Relaxed surfaces of CaIrO3 (Pnma)

Miller indices refer to the conventional cell with roughly a = 5.6 Å, b = 7.6 Å, c = 5.3 Å. A slab's termination, or an adsorbate's site, needn't be the most stable one. Unless it was free, the lattice is the bulk crystal's, which may come from another functional.

A (100) slab with CH3 added as an adsorbate (CCa16H3Ir16O48, net moment 12.7 μB), relaxed in r2SCAN with the first 40 atoms held:
84
Lattice="5.2961 7.657 0 -5.2961 7.657 0 0 0 25.6817" pbc="T T F"
O 1.659 3.948 6.205
O -3.637 7.538 6.205
O 1.659 7.538 6.205
O 1.659 11.605 6.205
Ca -2.496 9.571 6.957
Ca 2.8 9.571 6.957
O -0.282 5.743 7.089
O -0.282 13.4 7.089
Ir 0.267 3.869 7.393
Ca -2.507 5.743 7.422
Ca 2.789 5.743 7.422
Ir -5.029 7.616 7.393
Ir 0.267 7.616 7.393
Ir 0.267 11.526 7.393
O 0.688 1.914 7.715
O 0.688 9.571 7.715
O -1.655 3.506 8.405
O -1.655 7.98 8.405
O 3.641 7.98 8.405
O -1.655 11.163 8.405
O 0.826 4.106 9.265
O -4.47 7.38 9.265
O 0.826 7.38 9.265
O 0.826 11.763 9.265
Ca -0.226 1.914 9.82
O -2.24 5.743 9.773
O 3.057 5.743 9.773
Ca -0.226 9.571 9.82
Ir 2.564 3.831 10.15
Ir -2.732 7.654 10.15
Ir 2.564 7.654 10.15
Ir 2.564 11.488 10.15
O -3.285 9.571 10.435
O 2.012 9.571 10.435
Ca -0.074 5.743 10.572
Ca -0.074 13.4 10.572
O -1.099 3.463 11.271
O -1.099 8.022 11.271
O 4.198 8.022 11.271
O -1.099 11.12 11.271
O 1.544 4.179 11.914
O -3.723 7.328 11.949
O 1.516 7.26 11.863
O 1.531 11.879 11.895
Ca -2.74 9.553 12.615
Ca 2.636 9.597 12.589
O -0.654 13.398 12.741
O -0.642 5.755 12.769
Ir -0.095 3.828 13.037
Ir -0.052 7.665 13.03
Ir 5.183 7.664 13.032
Ir -0.09 11.49 13.024
Ca -2.868 5.743 13.341
Ca 2.426 5.718 13.345
O 0.492 9.587 13.335
O 0.372 1.916 13.438
O -1.852 3.588 13.931
O 3.416 7.899 13.892
O -1.817 11.16 13.941
O -1.661 8.088 14.019
O 1.004 7.332 14.749
O 0.95 4.154 14.789
O -4.393 7.336 14.807
O 0.963 11.826 14.767
O 3.282 5.703 15.465
O -2.082 5.818 15.506
Ca 0.149 9.622 15.612
Ca -0.046 1.991 15.78
Ir -2.436 3.848 15.803
Ir -2.668 7.736 15.761
Ir 2.901 7.686 15.773
Ir -2.483 11.413 15.81
Ca 0.08 5.769 16.137
O 2.391 9.588 16.088
O -3.086 9.578 16.18
Ca 0.051 13.327 16.249
O -0.957 7.914 16.891
O -1.024 11.303 16.949
O -1.041 3.801 17.009
O 4.264 7.742 17.004
C -1.208 8.198 18.265
H -1.697 9.17 18.373
H -1.839 7.426 18.72
H -0.253 8.226 18.799
